Relaxed structures from a DFT study of these cases:
- solid Mg(C13H25N2)2 (C13H25N2 has SMILES CC(=CC(C)=NC(C)(C)C)[N-]C(C)(C)C); molecular crystal, 4 formula units per primitive cell
- gaseous Mg(C13H25N2)2 (C13H25N2 has SMILES CC(=CC(C)=NC(C)(C)C)[N-]C(C)(C)C); 4 formula units per primitive cell

They can include metastable forms, forms that only their symmetry keeps from distorting, and reference structures, such as a clean host or a free molecule. Many lattices were held, and may come from another functional.

The crystal (Mg(C13H25N2)2), relaxed in rev-vdW-DF2 with the lattice free:
{"group": "P2_1/c", "cell": {"a": 9.85, "b": 17.227, "c": 18.549, "beta": 121.64}, "sites": [["C", "4e", 0.0083, 0.1444, 0.2939], ["C", "4e", 0.0722, 0.1302, 0.1375], ["C", "4e", 0.1011, 0.6555, 0.0321], ["C", "4e", 0.1453, 0.1401, 0.9465], ["C", "4e", 0.1518, 0.6769, 0.8862], ["C", "4e", 0.1564, 0.1359, 0.8162], ["C", "4e", 0.1821, 0.1248, 0.3214], ["C", "4e", 0.1948, 0.1859, 0.2041], ["C", "4e", 0.196, 0.0396, 0.3005], ["C", "4e", 0.2477, 0.2409, 0.1672], ["C", "4e", 0.2541, 0.121, 0.9122], ["C", "4e", 0.2797, 0.6394, 0.0681], ["C", "4e", 0.2818, 0.1323, 0.4184], ["C", "4e", 0.2961, 0.6337, 0.7223], ["C", "4e", 0.2966, 0.0339, 0.9227], ["C", "4e", 0.2999, 0.7143, 0.96], ["C", "4e", 0.3048, 0.5556, 0.0479], ["C", "4e", 0.3139, 0.6211, 0.595], ["C", "4e", 0.3621, 0.6448, 0.165], ["C", "4e", 0.3651, 0.7293, 0.4307], ["C", "4e", 0.3651, 0.1995, 0.6979], ["C", "4e", 0.3698, 0.1615, 0.625], ["C", "4e", 0.4137, 0.6195, 0.6925], ["C", "4e", 0.4884, 0.5379, 0.7179], ["C", "4e", 0.492, 0.1322, 0.0988], ["C", "4e", 0.4979, 0.6782, 0.4685], ["H", "4e", 0.0035, 0.1998, 0.3222], ["H", "4e", 0.0139, 0.1571, 0.0746], ["H", "4e", 0.0218, 0.612, 0.3514], ["H", "4e", 0.024, 0.6438, 0.9642], ["H", "4e", 0.037, 0.104, 0.9139], ["H", "4e", 0.0391, 0.5987, 0.1834], ["H", "4e", 0.0436, 0.7099, 0.8705], ["H", "4e", 0.048, 0.0999, 0.7862], ["H", "4e", 0.0596, 0.6186, 0.0654], ["H", "4e", 0.0723, 0.6493, 0.2749], ["H", "4e", 0.0836, 0.7166, 0.0433], ["H", "4e", 0.105, 0.0226, 0.2357], ["H", "4e", 0.1079, 0.2015, 0.9341], ["H", "4e", 0.12, 0.1971, 0.8019], ["H", "4e", 0.1317, 0.6168, 0.8972], ["H", "4e", 0.1327, 0.0772, 0.1349], ["H", "4e", 0.161, 0.6778, 0.8297], ["H", "4e", 0.183, 0.0007, 0.3437], ["H", "4e", 0.1843, 0.2357, 0.0985], ["H", "4e", 0.1874, 0.5005, 0.3829], ["H", "4e", 0.1995, 0.5905, 0.6924], ["H", "4e", 0.2021, 0.1297, 0.0146], ["H", "4e", 0.2221, 0.5752, 0.5712], ["H", "4e", 0.2254, 0.1213, 0.7866], ["H", "4e", 0.2311, 0.0951, 0.4467], ["H", "4e", 0.2411, 0.5144, 0.0656], ["H", "4e", 0.2416, 0.6917, 0.7023], ["H", "4e", 0.2496, 0.1621, 0.568], ["H", "4e", 0.2535, 0.6774, 0.5712], ["H", "4e", 0.2623, 0.5464, 0.9808], ["H", "4e", 0.2819, 0.1925, 0.4385], ["H", "4e", 0.2972, 0.7247, 0.3617], ["H", "4e", 0.3121, 0.601, 0.188], ["H", "4e", 0.3141, 0.0288, 0.3093], ["H", "4e", 0.3448, 0.7024, 0.1847], ["H", "4e", 0.3498, 0.6289, 0.7909], ["H", "4e", 0.3512, 0.0119, 0.9876], ["H", "4e", 0.3792, 0.0219, 0.901], ["H", "4e", 0.3869, 0.6185, 0.3484], ["H", "4e", 0.3887, 0.6111, 0.5678], ["H", "4e", 0.3944, 0.0069, 0.1893], ["H", "4e", 0.4065, 0.1146, 0.4444], ["H", "4e", 0.4122, 0.1016, 0.6364], ["H", "4e", 0.4259, 0.0778, 0.0763], ["H", "4e", 0.4305, 0.0286, 0.8053], ["H", "4e", 0.4325, 0.5406, 0.0844], ["H", "4e", 0.4347, 0.1674, 0.1254], ["H", "4e", 0.4432, 0.0279, 0.7135], ["H", "4e", 0.4475, 0.1949, 0.6098], ["H", "4e", 0.4914, 0.6341, 0.1968], ["Mg", "4e", 0.4355, 0.2436, 0.8684], ["N", "4e", 0.2481, 0.1815, 0.2866], ["N", "4e", 0.3573, 0.6977, 0.0413], ["N", "4e", 0.3969, 0.173, 0.9484], ["N", "4e", 0.4615, 0.1812, 0.7793]]}

A free molecule (26 C, 50 H, 1 Mg and 4 N atoms), relaxed in rev-vdW-DF2:
81
pbc="F F F"
H 2.439 2.326 -2.592
H -2.492 -2.409 2.463
H 3.512 3.342 0.466
H 3.598 3.367 -1.303
H 4.352 2.044 -0.395
H 0.527 0.533 -4.762
H 1.796 1.719 -4.414
H 0.09 2.181 -4.286
H -1.108 -4.556 1.21
H -1.256 -3.983 2.88
H 0.344 -4.297 2.189
H -4.076 0.609 2.556
H -3.92 -1.085 3.049
H -4.552 -0.683 1.443
H 0.017 0.864 2.598
H 1.298 0.847 3.836
H 1.267 -0.4 2.562
H 2.261 3.77 1.772
H 1.913 3.146 3.398
H 0.616 3.252 2.182
H 3.683 0.212 1.751
H 3.564 1.084 3.297
H 4.17 1.92 1.859
H -2.396 1.049 -3.099
H -2.844 -0.404 -4.024
H -1.535 0.639 -4.603
H -1.307 -2.03 -1.174
H -2.613 -2.059 -2.385
H -2.502 -0.711 -1.222
H -1.076 -2.296 -4.265
H 0.224 -2.409 -3.055
H 0.388 -1.3 -4.429
H 1.76 -1.62 -1.569
H 3.278 -2.302 -0.928
H 2.584 -0.831 -0.203
H 2.793 -1.951 1.973
H 3.389 -3.451 1.224
H 2.02 -3.5 2.356
H 0.933 -4.825 0.262
H 2.169 -4.353 -0.914
H 0.477 -3.859 -1.161
H -3.814 1.126 -0.817
H -4.095 2.799 -0.282
H -4.632 1.45 0.731
H -3.106 2.173 2.821
H -2.86 3.644 1.856
H -1.461 2.723 2.461
H -0.495 2.672 0.147
H -1.905 3.63 -0.367
H -1.487 2.123 -1.223
C 1.815 1.739 -1.92
C -1.839 -1.778 1.859
C 2.204 1.886 -0.563
C 0.813 1.011 -2.62
C -0.652 -2.457 1.472
C -2.405 -0.498 1.62
N 1.575 1.329 0.474
N -0.047 0.162 -2.057
N 0.317 -1.932 0.722
N -1.819 0.478 0.926
C 3.478 2.715 -0.429
C 0.805 1.361 -4.106
C -0.65 -3.901 1.969
C -3.811 -0.391 2.206
C 1.086 0.665 2.771
C 1.682 3.021 2.328
C 3.437 1.184 2.207
C -1.993 0.218 -3.701
C -1.914 -1.402 -1.844
C -0.327 -1.713 -3.705
C 2.335 -1.805 -0.65
C 2.481 -2.917 1.549
C 1.257 -4.013 -0.398
C -3.831 1.787 0.065
C -2.475 2.629 2.047
C -1.525 2.606 -0.235
C 1.974 1.569 1.896
C -1.032 -0.639 -2.848
C 1.551 -2.687 0.339
C -2.437 1.826 0.73
Mg 0.012 0.017 0.029

A free molecule (26 C, 50 H, 1 Mg and 4 N atoms), relaxed in rev-vdW-DF2:
81
pbc="F F F"
H 2.681 2.633 1.984
H -2.681 -2.633 -1.984
H 4.756 0.895 -0.079
H 4.463 2.127 1.16
H 4.106 2.475 -0.541
H -0.318 3.465 3.365
H 1.436 3.667 3.206
H 0.778 2.323 4.157
H -3.933 -0.14 -2.791
H -3.224 -1.545 -3.607
H -2.686 0.091 -4.025
H -0.951 -4.658 -0.825
H -2.675 -4.249 -0.759
H -1.753 -4.451 0.74
H 1.196 -2.009 -1.381
H 2.222 -1.989 -2.837
H 0.972 -0.738 -2.606
H 4.562 -0.961 -0.143
H 4.295 -2.024 -1.543
H 3.273 -2.178 -0.094
H 2.735 1.196 -2.77
H 3.661 -0.216 -3.332
H 4.363 0.874 -2.127
H -1.255 0.257 3.865
H -2.879 0.984 3.91
H -1.46 1.977 4.276
H -3.679 0.557 1.758
H -2.311 -0.576 1.615
H -2.628 0.603 0.321
H -3.367 2.935 2.23
H -2.426 3.01 0.721
H -1.766 3.707 2.213
H -0.1 3.543 -2.092
H 0.798 2.133 -1.479
H -0.601 2.755 -0.573
H 0.535 1.172 -3.715
H -0.475 2.523 -4.281
H -1.038 0.848 -4.468
H -3.178 1.954 -3.226
H -2.354 3.428 -2.694
H -3.015 2.298 -1.488
H 1.939 -1.44 1.563
H 1.558 -2.112 3.171
H 0.633 -0.727 2.539
H -1.758 -3.594 2.398
H -1.382 -2.004 3.088
H -0.453 -3.435 3.595
H 0.275 -4.805 1.077
H 1.573 -4.195 2.116
H 1.535 -3.751 0.392
C 1.994 1.958 1.476
C -1.994 -1.958 -1.476
C 2.631 1.232 0.433
C 0.682 2.022 2.019
C -1.963 -0.672 -2.079
C -1.35 -2.582 -0.373
N 2.041 0.301 -0.318
N -0.368 1.342 1.556
N -1.174 0.332 -1.694
N -0.499 -1.975 0.455
C 4.074 1.689 0.232
C 0.626 2.927 3.247
C -2.995 -0.552 -3.198
C -1.705 -4.064 -0.281
C 1.724 -1.352 -2.089
C 3.789 -1.456 -0.745
C 3.428 0.402 -2.45
C -1.829 1.169 3.634
C -2.64 0.453 1.411
C -2.35 2.869 1.81
C -0.205 2.573 -1.583
C -0.501 1.533 -3.799
C -2.506 2.361 -2.463
C 1.121 -1.674 2.26
C -0.938 -2.946 2.734
C 0.906 -3.932 1.279
C 2.768 -0.48 -1.367
C -1.745 1.484 2.124
C -1.134 1.652 -2.396
C 0.112 -2.657 1.639
Mg 0 0 0
